Relaxed surfaces of TiO2 (I4/mmm)

Miller indices refer to the conventional cell with roughly a = 10.7 Å, c = 3.8 Å. A slab's termination, or an adsorbate's site, needn't be the most stable one. Unless it was free, the lattice is the bulk crystal's, which may come from another functional.

A (110) slab (16 O and 8 Ti atoms), relaxed in r2SCAN+U:
24
Lattice="7.5699 0 0 1.8925 7.464 0 0 0 20.6538" pbc="T T F"
O 3.785 0.001 5.985
O 7.568 0.001 5.985
Ti 1.89 -0.001 6.535
Ti 5.675 0.001 6.535
O 1.891 1.434 7.616
O 5.676 1.442 7.61
O 3.782 6.019 7.604
O 7.569 6.026 7.613
Ti 1.891 2.499 9.079
Ti 5.676 2.499 9.077
O 3.784 2.981 9.076
O 7.569 2.981 9.075
O 1.891 4.484 9.08
O 5.675 4.485 9.079
Ti 3.783 4.966 9.075
Ti 7.568 4.967 9.078
O 1.891 1.447 10.55
O 5.677 1.44 10.544
O 3.783 6.031 10.538
O 7.568 6.024 10.546
Ti 1.888 0.002 11.619
Ti 5.673 0.001 11.62
O 0.004 0.001 12.17
O 3.788 0.001 12.17

A (110) slab with H2O added as an adsorbate (2 H, 17 O and 8 Ti atoms), relaxed in r2SCAN+U with the first 8 atoms held:
27
Lattice="7.5699 0 0 1.8925 7.464 0 0 0 20.6538" pbc="T T F"
O 3.785 0.001 5.985
O 7.568 0.001 5.985
Ti 1.89 -0.001 6.535
Ti 5.675 0.001 6.535
O 1.891 1.434 7.616
O 5.676 1.442 7.61
O 3.782 6.019 7.604
O 7.569 6.026 7.613
O 7.567 2.985 9.02
O 1.9 4.454 8.987
Ti 1.88 2.495 9.076
Ti 5.688 2.505 9.079
O 3.786 2.95 9.142
O 5.67 4.504 9.116
Ti 3.771 4.948 9.076
Ti 7.581 4.95 9.059
O 5.813 1.46 10.536
O 7.718 5.956 10.545
O 1.758 1.479 10.583
O 3.638 5.976 10.56
Ti 7.422 7.442 11.554
Ti 3.974 7.456 11.564
O 5.674 7.433 12.016
O 8.302 7.455 13.086
O 3.248 7.453 13.276
H 9.252 7.456 13.361
H 3.853 7.384 14.02

A (110) slab with H2O added as an adsorbate (2 H, 17 O and 8 Ti atoms), relaxed in r2SCAN+U with the first 8 atoms held:
27
Lattice="7.5699 0 0 1.8925 7.464 0 0 0 20.6538" pbc="T T F"
O 3.785 0.001 5.985
O 7.568 0.001 5.985
Ti 1.89 -0.001 6.535
Ti 5.675 0.001 6.535
O 1.891 1.434 7.616
O 5.676 1.442 7.61
O 3.782 6.019 7.604
O 7.569 6.026 7.613
O 7.565 2.991 9.016
O 1.898 4.458 8.986
Ti 1.879 2.5 9.07
Ti 5.687 2.507 9.081
O 3.785 2.953 9.133
O 5.668 4.509 9.128
Ti 3.769 4.95 9.074
Ti 7.58 4.956 9.064
O 5.809 1.472 10.543
O 1.757 1.486 10.576
O 3.624 5.983 10.554
O 7.726 5.962 10.551
Ti 7.406 7.447 11.556
Ti 3.959 7.46 11.556
O 5.657 7.428 12.006
O 6.354 0 13.109
H 7.317 0 13.341
O 3.199 7.462 13.255
H 3.759 7.416 14.033

A (110) slab with NH3 added as an adsorbate (3 H, 1 N, 16 O and 8 Ti atoms), relaxed in r2SCAN+U with the first 8 atoms held:
28
Lattice="7.5699 0 0 1.8925 7.464 0 0 0 20.6538" pbc="T T F"
O 3.785 0.001 5.985
O 7.568 0.001 5.985
Ti 1.89 -0.001 6.535
Ti 5.675 0.001 6.535
O 1.891 1.434 7.616
O 5.676 1.442 7.61
O 3.782 6.019 7.604
O 7.569 6.026 7.613
O 1.889 4.311 8.719
O 5.68 4.317 8.818
Ti 3.77 4.782 8.943
Ti 7.585 4.801 8.948
Ti 5.68 2.374 9.123
Ti 1.89 2.364 9.196
O 3.789 2.826 9.246
O 7.565 2.837 9.274
O 1.894 0.859 10.32
O 7.617 5.729 10.489
O 5.683 1.195 10.552
O 3.747 5.532 10.582
N 1.891 3.284 11.367
H 1.901 4.299 11.434
Ti 3.755 7.074 11.538
Ti 7.543 7.193 11.559
H 1.068 2.938 11.85
H 2.711 2.932 11.848
O 1.939 7.139 12.142
O 5.733 7.149 12.123

A (110) slab with NH3 added as an adsorbate (3 H, 1 N, 16 O and 8 Ti atoms), relaxed in r2SCAN+U with the first 8 atoms held:
28
Lattice="7.5699 0 0 1.8925 7.464 0 0 0 20.6538" pbc="T T F"
O 3.785 0.001 5.985
O 7.568 0.001 5.985
Ti 1.89 -0.001 6.535
Ti 5.675 0.001 6.535
O 1.891 1.434 7.616
O 5.676 1.442 7.61
O 3.782 6.019 7.604
O 7.569 6.026 7.613
O 7.573 2.979 9.04
O 1.903 4.457 8.975
Ti 1.877 2.507 9.064
Ti 5.684 2.502 9.087
O 3.775 2.96 9.117
O 5.657 4.507 9.121
Ti 3.772 4.944 9.068
Ti 7.573 4.95 9.066
O 5.766 1.502 10.546
O 7.703 5.911 10.55
O 1.797 1.489 10.604
O 3.626 5.975 10.585
Ti 3.967 7.457 11.547
Ti 7.417 7.433 11.568
O 5.62 7.406 12.076
O 8.375 7.441 12.951
H 0.283 0.046 13.477
N 1.36 0.097 13.532
H 1.646 0.964 13.974
H 3.624 6.806 14.098

A (110) slab with NH3 added as an adsorbate (3 H, 1 N, 16 O and 8 Ti atoms), relaxed in r2SCAN+U with the first 8 atoms held:
28
Lattice="7.5699 0 0 1.8925 7.464 0 0 0 20.6538" pbc="T T F"
O 3.785 0.001 5.985
O 7.568 0.001 5.985
Ti 1.89 -0.001 6.535
Ti 5.675 0.001 6.535
O 1.891 1.434 7.616
O 5.676 1.442 7.61
O 3.782 6.019 7.604
O 7.569 6.026 7.613
O 1.903 4.45 8.96
Ti 1.879 2.504 9.064
Ti 5.684 2.496 9.091
O 3.775 2.956 9.125
O 7.573 2.972 9.052
O 5.657 4.501 9.114
Ti 3.771 4.94 9.066
Ti 7.572 4.944 9.062
O 5.763 1.489 10.547
O 7.706 5.899 10.548
O 1.807 1.48 10.604
O 3.619 5.967 10.582
Ti 3.968 7.449 11.545
Ti 7.416 7.419 11.567
O 5.62 7.383 12.076
O 8.375 7.424 12.95
H 0.282 0.074 13.471
N 1.357 0.146 13.527
H 1.626 1.037 13.93
H 3.634 6.887 14.125

A (110) slab with NH3 added as an adsorbate (3 H, 1 N, 16 O and 8 Ti atoms), relaxed in r2SCAN+U with the first 8 atoms held:
28
Lattice="7.5699 0 0 1.8925 7.464 0 0 0 20.6538" pbc="T T F"
O 3.785 0.001 5.985
O 7.568 0.001 5.985
Ti 1.89 -0.001 6.535
Ti 5.675 0.001 6.535
O 1.891 1.434 7.616
O 5.676 1.442 7.61
O 3.782 6.019 7.604
O 7.569 6.026 7.613
O 1.902 4.444 8.948
O 7.568 2.98 9.028
Ti 1.879 2.497 9.07
Ti 5.688 2.5 9.087
O 3.782 2.947 9.149
O 5.664 4.505 9.122
Ti 3.768 4.94 9.071
Ti 7.58 4.944 9.056
O 5.813 1.469 10.54
O 7.75 5.922 10.543
O 1.758 1.491 10.6
O 3.592 5.953 10.573
Ti 3.953 7.447 11.536
Ti 7.412 7.422 11.539
O 5.653 7.386 11.965
O 8.27 7.432 13.055
H 9.311 7.446 13.266
N 1.294 0.026 13.373
H 1.524 0.875 13.88
H 3.499 6.717 13.953

A (110) slab (16 O and 8 Ti atoms), relaxed in r2SCAN+U with the first 8 atoms held:
24
Lattice="7.5699 0 0 1.8925 7.464 0 0 0 20.6538" pbc="T T F"
O 3.785 0.001 5.985
O 7.568 0.001 5.985
Ti 1.89 -0.001 6.535
Ti 5.675 0.001 6.535
O 1.891 1.434 7.616
O 5.676 1.442 7.61
O 3.782 6.019 7.604
O 7.569 6.026 7.613
Ti 1.889 2.503 9.077
Ti 5.674 2.503 9.075
O 3.781 2.984 9.068
O 7.566 2.984 9.067
O 1.888 4.488 9.085
O 5.673 4.488 9.085
Ti 3.78 4.968 9.076
Ti 7.565 4.968 9.079
O 5.67 1.453 10.546
O 3.776 6.03 10.541
O 7.562 6.024 10.548
O 1.884 1.459 10.552
Ti 1.947 0.008 11.617
Ti 5.732 0.006 11.618
O 3.685 0.006 12.194
O 7.47 0.007 12.195
